Relaxed structures from a DFT study of Sc on Si's site in Si3N4 (P63/m)

They can include metastable forms and reference structures, such as a clean host or a free molecule. Learned potentials proposed many of the starting structures, and made any amorphous part.

A periodic cell (N96ScSi71, net moment 1 μB), relaxed in HSE06:
168
Lattice="0 -13.173 0 11.4082 -6.5865 0 -3.8027 6.5865 11.6245" pbc="T T T"
N 8.649 -15.376 0.72
Si 5.527 -14.68 0.722
Si 10.036 -14.336 0.717
Sc 2.459 -14.195 0.725
N 5.144 -12.985 0.724
N 1.399 -11.199 0.728
N 8.981 -11.208 0.719
Si -0.193 -10.507 0.727
Si 7.397 -10.508 0.722
N 0.007 -8.788 0.726
N 7.615 -8.797 0.727
N 4.826 -8.712 0.732
Si 1.591 -8.104 0.729
Si 9.21 -8.127 0.726
Si 6.255 -7.742 0.736
N 1.396 -6.383 0.727
N 9.045 -6.395 0.727
N 5.216 -4.757 0.732
Si 3.648 -4.075 0.728
N 4.019 -2.375 0.723
N 0.906 -2.257 0.725
N 10.407 -17.586 2.188
Si 7.859 -15.873 2.18
N 6.296 -15.116 2.19
N 9.983 -13.385 2.162
Si 5.158 -12.003 2.184
Si 9.81 -11.661 2.173
Si 2.218 -11.561 2.244
N 6.585 -11.012 2.169
N 3.821 -10.92 2.179
Si 4.027 -9.217 2.182
N 10.011 -8.577 2.198
N 2.43 -8.541 2.183
N 6.249 -6.815 2.203
Si 1.367 -5.443 2.184
Si 9.015 -5.449 2.183
Si 6.053 -5.106 2.195
N 2.801 -4.453 2.176
N -0.01 -4.416 2.212
N 7.63 -4.407 2.179
Si 0.188 -2.694 2.184
N 2.417 -13.211 2.429
N 3.8 -2.182 3.54
N 8.642 -15.366 3.633
Si 5.408 -14.675 3.62
Si 10.021 -14.316 3.617
N 5.223 -12.957 3.633
N 8.972 -11.212 3.622
Si 7.391 -10.51 3.627
N -0.01 -8.757 3.634
N 4.821 -8.74 3.644
Si 1.59 -8.106 3.64
Si 9.194 -8.116 3.645
N 1.412 -6.383 3.638
N 9.027 -6.387 3.642
N 5.19 -4.616 3.623
Si 3.601 -3.918 3.618
N 1.02 -2.183 3.644
N 1.379 -11.088 3.688
Si -0.222 -10.467 3.652
N 7.606 -8.797 3.651
Si 6.24 -7.751 3.652
Si 2.396 -1.114 3.695
Si 5.182 -12.013 5.088
Si 2.205 -11.639 5.108
N 3.802 -10.974 5.091
N 6.581 -10.993 5.082
Si 4.011 -9.257 5.087
N 2.428 -8.548 5.093
N -1.419 -6.784 5.058
N 6.203 -6.789 5.093
Si 1.381 -5.427 5.082
Si 8.989 -5.432 5.09
Si -1.594 -5.059 5.074
Si 6.015 -5.067 5.086
N 0 -4.391 5.094
N 2.789 -4.402 5.072
N 7.604 -4.395 5.078
Si 0.212 -2.675 5.095
Si 7.814 -2.683 5.076
N -1.374 -1.973 5.097
N 6.225 -1.973 5.071
N -1.025 2.187 5.1
N 2.376 -0.196 5.158
N 8.619 -15.354 6.521
N 5.217 -12.967 6.536
N 8.977 -11.188 6.517
Si 7.392 -10.49 6.53
N 4.818 -8.758 6.539
N 7.604 -8.774 6.546
Si 1.591 -8.099 6.541
Si 9.199 -8.103 6.545
Si -1.394 -7.739 6.497
Si 6.223 -7.738 6.543
N 1.415 -6.375 6.534
N 9.022 -6.376 6.544
N 5.175 -4.611 6.532
Si 3.591 -3.908 6.531
N 3.8 -2.192 6.512
Si 5.394 -1.518 6.528
N 1.372 -11.191 6.565
Si -0.212 -10.492 6.552
N -0.004 -8.774 6.556
N 1.019 -2.185 6.555
Si 2.412 -1.156 6.574
N -1.429 -6.783 7.916
Si 5.187 -12.019 7.989
N 3.803 -10.98 7.994
N 6.579 -10.987 7.982
Si 4.014 -9.265 7.987
N 2.424 -8.557 7.996
N 6.188 -6.783 7.988
Si 1.378 -5.426 7.984
Si -1.6 -5.053 7.971
Si 6.013 -5.06 7.986
N -0.002 -4.391 7.996
N 2.781 -4.408 7.982
N 7.605 -4.39 7.978
Si 0.207 -2.675 8.002
Si 7.816 -2.674 7.982
N -1.371 -1.96 7.995
N 6.226 -1.978 7.976
N 2.402 -0.203 8.016
Si -2.421 1.16 7.996
Si 2.213 1.52 8.005
N -1.015 2.188 8.01
Si 7.383 -10.466 9.428
N 4.84 -8.776 9.43
N 7.596 -8.756 9.446
Si 1.607 -8.088 9.449
Si -1.407 -7.699 9.379
Si 6.22 -7.728 9.438
N 1.422 -6.371 9.438
N 5.17 -4.627 9.437
N -2.425 -4.502 9.392
Si 3.588 -3.925 9.44
N 1.02 -2.159 9.447
N 3.803 -2.213 9.423
Si -2.213 -1.519 9.444
Si 5.39 -1.53 9.431
Si 2.436 -1.168 9.448
N -2.392 0.205 9.441
N 5.224 0.198 9.437
N -2.785 4.405 9.431
N -0.002 -8.768 9.534
N 1.388 1.972 9.466
Si -0.202 2.669 9.464
N -1.385 -6.625 10.646
Si -1.585 -4.975 10.835
Si 5.213 -12.035 10.895
N 3.828 -10.994 10.895
N 6.604 -10.999 10.891
Si 4.057 -9.286 10.884
N 2.494 -8.529 10.879
N 6.18 -6.798 10.896
Si 1.355 -5.417 10.888
Si 6.007 -5.075 10.889
N 2.783 -4.426 10.898
N 7.596 -4.415 10.86
N 0.018 -4.334 10.905
Si 7.793 -2.693 10.892
Si 0.223 -2.632 10.907
N -1.373 -1.954 10.901
N 6.207 -1.991 10.877
N 2.446 -0.229 10.894
Si -2.437 1.144 10.894
Si 2.251 1.481 10.893
N -1.002 2.134 10.905

A periodic cell (N96ScSi71, charge -1), relaxed in HSE06:
168
Lattice="0 -13.173 0 11.4082 -6.5865 0 -3.8027 6.5865 11.6245" pbc="T T T"
N 8.649 -15.379 0.719
Si 5.458 -14.728 0.722
Si 10.033 -14.34 0.715
Sc 2.511 -14.223 0.725
N 5.143 -12.991 0.724
N 1.402 -11.208 0.727
N 8.983 -11.207 0.718
Si -0.187 -10.512 0.726
Si 7.396 -10.509 0.722
N 0.01 -8.79 0.722
N 7.614 -8.796 0.73
N 4.828 -8.716 0.732
Si 1.593 -8.099 0.728
Si 9.212 -8.126 0.726
Si 6.253 -7.739 0.737
N 1.398 -6.379 0.727
N 9.041 -6.393 0.726
N 5.203 -4.75 0.732
Si 3.648 -3.981 0.728
N 4.002 -2.357 0.722
N 0.907 -2.249 0.726
N 10.409 -17.591 2.185
Si 7.844 -15.863 2.179
N 6.294 -15.109 2.194
N 9.982 -13.386 2.159
Si 5.158 -12.017 2.179
Si 9.815 -11.66 2.171
Si 2.222 -11.58 2.245
N 6.584 -11.013 2.169
N 3.822 -10.925 2.181
Si 4.027 -9.224 2.18
N 10.012 -8.576 2.199
N 2.432 -8.539 2.181
N 6.246 -6.811 2.202
Si 1.383 -5.433 2.184
Si 9.008 -5.444 2.181
Si 6.039 -5.095 2.188
N -0.007 -4.415 2.213
N 2.8 -4.441 2.181
N 7.625 -4.404 2.18
Si 0.197 -2.69 2.182
N 2.43 -13.223 2.44
N 8.646 -15.371 3.633
Si 5.4 -14.687 3.624
Si 10.021 -14.32 3.612
N 5.227 -12.96 3.635
N 8.973 -11.21 3.619
Si -0.22 -10.47 3.648
Si 7.389 -10.51 3.624
N -0.008 -8.759 3.623
N 4.823 -8.742 3.641
Si 1.591 -8.104 3.636
Si 9.195 -8.116 3.643
Si 6.24 -7.749 3.649
N 1.41 -6.383 3.638
N 9.024 -6.388 3.639
N 5.185 -4.615 3.626
Si 3.595 -3.901 3.623
N 1.021 -2.18 3.648
N 3.802 -2.183 3.648
N 1.38 -11.092 3.687
N 7.606 -8.797 3.652
Si 2.414 -1.122 3.709
Si 5.181 -12.017 5.084
Si 2.204 -11.641 5.111
N 3.803 -10.975 5.091
N 6.581 -10.993 5.081
Si 4.012 -9.259 5.084
N 2.433 -8.545 5.088
N -1.423 -6.784 5.052
N 6.202 -6.788 5.092
Si 1.383 -5.429 5.083
Si 8.988 -5.433 5.088
Si -1.594 -5.059 5.071
Si 6.012 -5.064 5.083
N -0.001 -4.392 5.095
N 2.787 -4.409 5.081
N 7.604 -4.396 5.079
Si 0.215 -2.675 5.094
Si 7.816 -2.682 5.077
N -1.374 -1.973 5.097
N 6.233 -1.971 5.08
N -1.024 2.181 5.096
N 2.37 -0.193 5.17
N 8.624 -15.359 6.522
N 5.217 -12.968 6.536
N 8.977 -11.184 6.514
Si -0.213 -10.49 6.549
Si 7.392 -10.49 6.529
N -0.003 -8.775 6.52
N 4.824 -8.761 6.535
N 7.604 -8.775 6.545
Si 1.591 -8.103 6.537
Si 9.2 -8.104 6.544
Si -1.391 -7.74 6.49
Si 6.224 -7.737 6.541
N 1.41 -6.378 6.536
N 9.018 -6.379 6.541
N 5.174 -4.611 6.533
Si 3.588 -3.907 6.535
N 3.8 -2.192 6.548
Si 5.394 -1.522 6.531
N 1.373 -11.186 6.567
N 1.02 -2.185 6.557
Si 2.415 -1.154 6.582
N -1.436 -6.78 7.904
Si 5.185 -12.02 7.988
N 3.804 -10.979 7.991
N 6.58 -10.99 7.981
Si 4.015 -9.264 7.985
N 2.433 -8.552 7.987
N 6.187 -6.784 7.987
Si 1.378 -5.431 7.989
Si -1.601 -5.056 7.969
Si 6.013 -5.059 7.985
N -0.003 -4.392 7.995
N 2.78 -4.411 7.986
N 7.605 -4.392 7.976
Si 0.208 -2.678 8.003
Si 7.82 -2.675 7.984
N -1.37 -1.96 7.995
N 6.23 -1.977 7.98
N 2.398 -0.2 8.022
Si -2.419 1.159 7.994
Si 2.21 1.525 8.01
N -1.016 2.179 8.002
Si 7.385 -10.469 9.428
N 0 -8.769 9.423
N 4.844 -8.78 9.428
N 7.598 -8.758 9.444
Si 1.598 -8.1 9.445
Si -1.388 -7.708 9.365
Si 6.22 -7.731 9.437
N 1.424 -6.374 9.437
N 5.171 -4.627 9.438
N -2.424 -4.507 9.393
Si 3.586 -3.926 9.444
N 1.02 -2.16 9.448
N 3.802 -2.212 9.434
Si -2.212 -1.517 9.445
Si 5.391 -1.531 9.434
N -2.394 0.204 9.44
N 5.222 0.199 9.437
N -2.782 4.407 9.43
Si 2.436 -1.164 9.454
N 1.384 1.976 9.466
Si -0.207 2.686 9.459
N -1.372 -6.637 10.635
Si -1.581 -4.995 10.834
Si 5.205 -12.03 10.895
N 3.823 -10.99 10.893
N 6.605 -11.003 10.89
Si 4.042 -9.275 10.884
N 2.493 -8.522 10.874
N 6.18 -6.799 10.894
Si 1.355 -5.431 10.894
Si 6.013 -5.074 10.889
N 2.782 -4.428 10.9
N 7.599 -4.414 10.859
N 0.018 -4.339 10.903
Si 7.802 -2.689 10.895
Si 0.223 -2.639 10.907
N -1.371 -1.953 10.9
N 6.209 -1.99 10.878
N 2.444 -0.224 10.897
Si -2.42 1.154 10.894
Si 2.237 1.492 10.901
N -1.003 2.145 10.9
